Relaxed crystal structures

CdC2N4H8S2Br2 (Pnma), relaxed in r2SCAN+rVV10:
{"group": "Pnma", "cell": {"a": 12.396, "b": 13.692, "c": 5.907}, "sites": [["Cd", "4c", 0.1435, 0.25, 0.2266], ["C", "8d", 0.122, 0.5071, 0.1612], ["N", "8d", 0.1243, 0.6004, 0.2223], ["N", "8d", 0.132, 0.0145, 0.9436], ["H", "8d", 0.1119, 0.62, 0.3849], ["H", "8d", 0.1274, 0.6536, 0.1028], ["H", "8d", 0.1279, 0.0843, 0.887], ["H", "8d", 0.1391, 0.5395, 0.8276], ["S", "8d", 0.1065, 0.0791, 0.3712], ["Br", "4c", 0.113, 0.25, 0.7806], ["Br", "4c", 0.3641, 0.25, 0.2337]]}

CdGa2Cl8 (Pc), relaxed in r2SCAN+rVV10:
{"group": "Pc", "cell": {"a": 7.063, "b": 6.417, "c": 12.81, "beta": 92.81}, "sites": [["Cd", "2a", 0, 0.2516, 0], ["Ga", "2a", 0.1555, 0.0679, 0.241], ["Ga", "2a", 0.5599, 0.438, 0.0452], ["Cl", "2a", 0.0525, 0.3845, 0.1993], ["Cl", "2a", 0.1667, 0.075, 0.5828], ["Cl", "2a", 0.3, 0.4469, 0.9408], ["Cl", "2a", 0.4167, 0.0607, 0.3292], ["Cl", "2a", 0.5339, 0.4108, 0.6908], ["Cl", "2a", 0.662, 0.1132, 0.0608], ["Cl", "2a", 0.7868, 0.4211, 0.4529], ["Cl", "2a", 0.9189, 0.0897, 0.8161]]}

Hg2CdSe2S (Cmc21), relaxed in r2SCAN:
{"group": "Cmc2_1", "cell": {"a": 12.904, "b": 7.441, "c": 7.027}, "sites": [["Hg", "8b", 0.1621, 0.1721, 0], ["Cd", "4a", 0, 0.3436, 0.4813], ["Se", "8b", 0.1638, 0.1692, 0.6178], ["S", "4a", 0, 0.3395, 0.1187]]}
